Relaxed surfaces of Cu2CdGe3S8 (C2)

Miller indices refer to the conventional cell with roughly a = 7.7 Å, b = 10.3 Å, c = 7.7 Å, beta = 90.3°. A slab's termination, or an adsorbate's site, needn't be the most stable one. Unless it was free, the lattice is the bulk crystal's, which may come from another functional.

A (11-1) slab (3 Cd, 6 Cu, 9 Ge and 24 S atoms), relaxed in r2SCAN with the first 14 atoms held:
42
Lattice="6.3596 0 0 -1.8055 9.8203 0 0 0 27.6673" pbc="T T F"
S 1.093 7.024 11.997
S 5.396 2.005 12.149
Ge 6.353 0.003 12.67
Cd 2.251 4.922 12.681
S 2.135 0.47 13.305
S 4.654 5.314 13.263
Ge 1.293 8.254 13.769
Ge 5.547 3.456 13.971
S 3.488 8.757 14.382
S 1.2 3.845 14.672
Cu 4.621 6.772 15.04
Cu 2.266 1.899 15.087
S 0.479 7.187 15.487
S 4.423 2.387 15.67
S 3.123 3.621 7.036
S -1.034 8.017 7.442
Ge -0.041 5.943 7.769
Cd 3.887 1.606 8.168
S 0.027 1.554 8.386
S 2.089 6.646 8.537
Ge 3.121 4.677 8.935
Ge -0.91 9.468 9.097
S 5.248 5.061 9.725
S 2.921 0.092 9.83
Cu 0.034 3.121 10.054
Cu 2.217 8.019 10.319
S 2.219 3.487 10.589
S 4.392 8.465 10.886
S 1.166 0.959 16.835
S 3.641 5.818 16.914
Ge 4.558 3.831 17.417
Cd 0.366 8.613 17.621
S 0.349 4.248 17.976
S 2.811 8.969 18.116
Ge 1.334 2.226 18.608
Ge 3.645 7.075 18.933
S 3.566 2.736 19.126
Cu 5.024 0.974 19.311
Cu 0.685 5.81 19.494
S -0.675 7.528 19.645
S 0.504 1.455 20.425
S 2.618 5.924 20.451

A (11-1) slab (6 Cd, 12 Cu, 18 Ge and 48 S atoms), relaxed in r2SCAN with the first 34 atoms held:
84
Lattice="9.9849 0 0 2.2999 12.5096 0 0 0 28.801" pbc="T T F"
Cu 6.635 4.741 11.413
Cu 7.785 10.996 11.413
S 2.174 5.543 11.814
S 3.324 11.797 11.814
S 6.725 2.531 11.997
S 7.875 8.786 11.997
S 5.93 6.026 13.131
S 7.08 12.281 13.131
S 10.2 2.701 13.283
S 11.35 8.956 13.283
Ge 8.059 2.122 13.803
Cd 3.654 5.267 13.815
Ge 9.209 8.377 13.803
Cd 4.804 11.522 13.815
S 3.605 2.832 14.396
S 9.281 6.186 14.438
S 4.755 9.087 14.396
S 10.431 12.441 14.438
Ge 7.103 5.606 14.903
Ge 8.253 11.861 14.903
Ge 1.615 2.29 15.105
Ge 2.765 8.545 15.105
S 7.201 3.357 15.516
S 8.351 9.612 15.516
S 1.634 0.24 15.805
S 2.784 6.495 15.805
Cu 5.044 2.601 16.174
Cu 10.662 5.799 16.22
Cu 6.194 8.856 16.174
Cu 11.812 12.054 16.22
S 5.052 0.346 16.621
S 6.202 6.601 16.621
S 0.768 3.589 16.804
S 1.918 9.844 16.804
S 2.595 2.032 7.751
S 3.26 10.889 8.194
S 2.243 4.022 8.297
S 7.21 7.991 8.581
S 6.036 1.735 8.661
Ge 4.907 7.462 8.81
Cd 11.119 10.398 9.278
Ge 3.99 1.18 9.364
S 9.543 1.68 9.506
Cd 9.985 4.101 9.549
S 10.709 7.958 9.519
S 6.384 11.448 9.618
S 5.297 5.139 9.662
Ge 4.242 10.706 10.126
Ge 8.633 7.565 10.197
Ge 7.525 1.245 10.286
Ge 3.363 4.393 10.372
S 4.375 8.573 10.885
S 9.861 11.68 10.946
S 8.712 5.513 11.01
S 3.235 2.259 11.181
Cu 2.209 7.84 11.31
Cu 0.988 1.528 11.364
S 8.767 0.789 18.003
S 4.283 3.77 17.996
S 9.931 6.996 18.007
S 5.469 9.93 18.115
Ge 3.324 9.437 18.533
Ge 2.123 3.1 18.559
Cd 8.8 12.507 18.705
Cd 7.573 6.659 18.75
S 3.257 7.195 19.008
S 2.18 0.922 19.08
S 8.682 10.126 19.329
S 7.659 4.181 19.548
Ge 5.759 3.215 19.626
Ge 9.986 0.331 19.771
Ge 11.112 6.633 19.805
Ge 6.682 9.778 20.234
S 1.374 4.318 20.295
S 2.429 10.556 20.265
Cu 4.865 7.281 20.361
Cu 9.397 3.207 20.517
Cu 10.448 9.457 20.492
Cu 3.7 0.411 20.554
S 5.613 1.424 20.782
S 6.849 7.657 20.975
S 9.414 1.265 21.594
S 10.594 7.542 21.643
S 5.795 11.041 21.693

A (111) slab (3 Cd, 6 Cu, 9 Ge and 24 S atoms), relaxed in r2SCAN with the first 14 atoms held:
42
Lattice="6.3596 0 0 1.732 9.8809 0 0 0 27.4861" pbc="T T F"
S 4.667 3.812 12.038
S 2.574 8.579 11.967
Cu 1.836 0.793 12.496
Cu 5.803 5.696 12.542
S 4.053 0.453 13.003
S 1.601 5.241 13.152
Ge 4.867 2.372 13.644
Ge 2.725 7.141 13.8
S 0.703 1.891 14.275
S 4.738 6.55 14.34
Ge 1.762 3.804 14.918
Cd 5.788 8.735 14.929
S 1.832 8.26 15.445
S 3.904 3.294 15.519
S 6.52 7.658 7.046
S 2.539 2.547 7.279
S 5.683 4.364 8.06
Cu 7.557 9.191 8.176
Cu 3.46 4.287 8.264
S 3.418 9.094 8.422
Ge 6.574 6.282 8.685
Ge 2.746 1.24 8.995
S 2.362 5.766 9.549
S 4.779 0.605 9.595
Cd 5.897 2.81 10.035
Ge 3.525 7.633 10.138
S 5.647 7.068 10.673
S 1.841 2.2 10.761
S 2.923 0.039 16.807
S 0.861 4.72 16.774
Cu 1.713 6.884 17.276
Cu 4.159 1.843 17.393
S 3.918 6.568 17.717
S 6.324 1.402 17.846
Ge 4.79 8.476 18.468
Ge 1.055 3.239 18.602
S 6.951 7.941 18.961
S 3.099 2.694 19.206
Cd 4.429 4.786 19.284
Ge 6.195 0.05 19.866
S 6.605 4.315 20.286
S 3.722 9.166 20.276

A (11-2) slab (4 Cd, 8 Cu, 12 Ge and 32 S atoms), relaxed in r2SCAN with the first 21 atoms held:
56
Lattice="6.3596 0 0 2.7854 14.4149 0 0 0 28.0853" pbc="T T F"
Ge 1.33 4.048 12.025
Cd 2.287 0.544 12.11
Cu 6.857 7.754 12.111
S 3.525 4.727 12.435
S 4.691 1.108 12.528
S 2.654 8.409 12.499
S 8.218 12.031 12.581
Cu 4.658 3.075 13.717
Ge 2.815 10.318 13.74
Ge 8.369 14.007 13.815
S 6.875 3.615 14
S 5.72 7.454 14.039
S 4.957 10.97 14.182
S 1.237 0.192 14.346
Ge 5.921 9.204 15.299
Cd 6.878 5.701 15.385
Cu 5.088 12.911 15.386
S 8.116 9.883 15.71
S 2.922 6.265 15.802
S 7.245 13.566 15.773
S 3.664 2.773 15.856
S 5.85 11.848 7.264
S 2.091 0.853 7.742
Ge 6.046 1.084 7.832
Ge 5.851 13.468 8.701
S 4.624 3.575 8.882
Cd 6.706 10.346 8.985
Cu 2.788 2.483 9.157
S 2.854 10.294 9.179
S 8.081 13.912 9.275
S 3.57 6.829 9.392
Ge 4.581 5.105 10.434
Cu 2.87 12.239 10.394
Ge 3.72 8.759 10.499
S 1.201 2.331 10.685
S 5.045 12.88 10.675
S 6.727 5.8 10.917
S 5.75 9.389 11.031
Ge 4.648 1.094 16.957
Cu 2.864 8.247 16.991
Ge 3.705 4.717 17.202
S 0.443 1.679 17.327
S 5.052 8.808 17.27
S 4.02 12.609 17.403
S 5.779 5.321 17.667
Cu 0.782 3.68 18.192
Ge 1.441 0.001 18.622
Cd 5.141 10.823 18.807
S 3.665 0.686 18.937
S 1.634 8.141 18.873
S 2.672 4.246 19.055
Cu 7.923 13.621 19.837
Ge 2.196 9.895 19.935
S 7.156 11.561 20.072
S 3.47 14.356 20.617
S 4.006 10.095 20.973
